Relaxed structures from a DFT study of a free-standing (010) film of 12 cation layers cut from monoclinic (P21/c) ZrO2; bare

They can include metastable forms, forms that only their symmetry keeps from distorting, and reference structures, such as a clean host or a free molecule. Many lattices were held, and may come from another functional. Learned potentials proposed many of the starting structures, and made any amorphous part.

A film (48 O and 24 Zr atoms), relaxed in r2SCAN+rVV10:
72
Lattice="5.1297 0 0 0.84 5.2242 0 0 0 44.6" pbc="T T F"
O 2.557 0.001 7.023
O 0.417 2.59 7.038
Zr 1.5 1.299 8.081
Zr 4.47 3.903 8.077
O 5.128 0.007 8.864
O 2.981 2.588 8.908
O 3.442 5.182 9.621
O 5.538 2.705 9.685
Zr 4.036 1.235 10.471
Zr 1.886 3.952 10.509
O 0.601 0.585 11.398
O 3.199 2.724 11.644
O 3.152 0.193 12.111
O 0.878 3.377 12.232
Zr 1.696 1.542 12.94
Zr 4.333 3.793 13.357
O 5.058 1.787 13.97
O 2.752 2.758 14.438
O 2.279 0.143 14.476
O 5.467 4.408 14.917
Zr 3.898 1.135 15.529
Zr 2.095 4.163 15.978
O 0.499 0.867 16.607
O 3.231 2.543 17
O 3.657 5.152 17.122
O 0.929 3.487 17.543
Zr 1.662 1.546 18.158
Zr 4.311 3.743 18.593
O 5.035 1.791 19.204
O 2.314 0.138 19.647
O 2.735 2.75 19.72
O 5.455 4.404 20.163
Zr 3.886 1.131 20.775
Zr 2.083 4.161 21.208
O 0.513 0.884 21.82
O 3.234 2.542 22.253
O 3.654 5.154 22.347
O 0.933 3.496 22.779
Zr 1.663 1.549 23.392
Zr 4.306 3.742 23.825
O 5.035 1.792 24.436
O 2.315 0.138 24.88
O 2.734 2.75 24.953
O 5.455 4.403 25.396
Zr 3.891 1.13 26.007
Zr 2.082 4.158 26.441
O 0.51 0.874 27.057
O 3.237 2.539 27.478
O 3.651 5.154 27.6
O 0.92 3.478 27.993
Zr 1.676 1.549 28.621
Zr 4.319 3.746 29.071
O 5.047 1.795 29.682
O 2.699 2.754 30.124
O 2.333 0.145 30.162
O 5.478 4.398 30.63
Zr 3.913 1.18 31.243
Zr 2.116 4.153 31.66
O 0.459 0.764 32.368
O 3.572 2.804 32.489
O 2.78 0.11 32.956
O 1.021 3.196 33.202
Zr 1.467 1.339 34.091
Zr 4.457 3.846 34.129
O 5.119 0.092 34.915
O 3.023 2.568 34.978
O 5.549 2.617 35.736
O 3.402 5.198 35.692
Zr 4.051 1.289 36.522
Zr 1.921 3.909 36.519
O 2.979 2.612 37.577
O 0.84 5.201 37.561
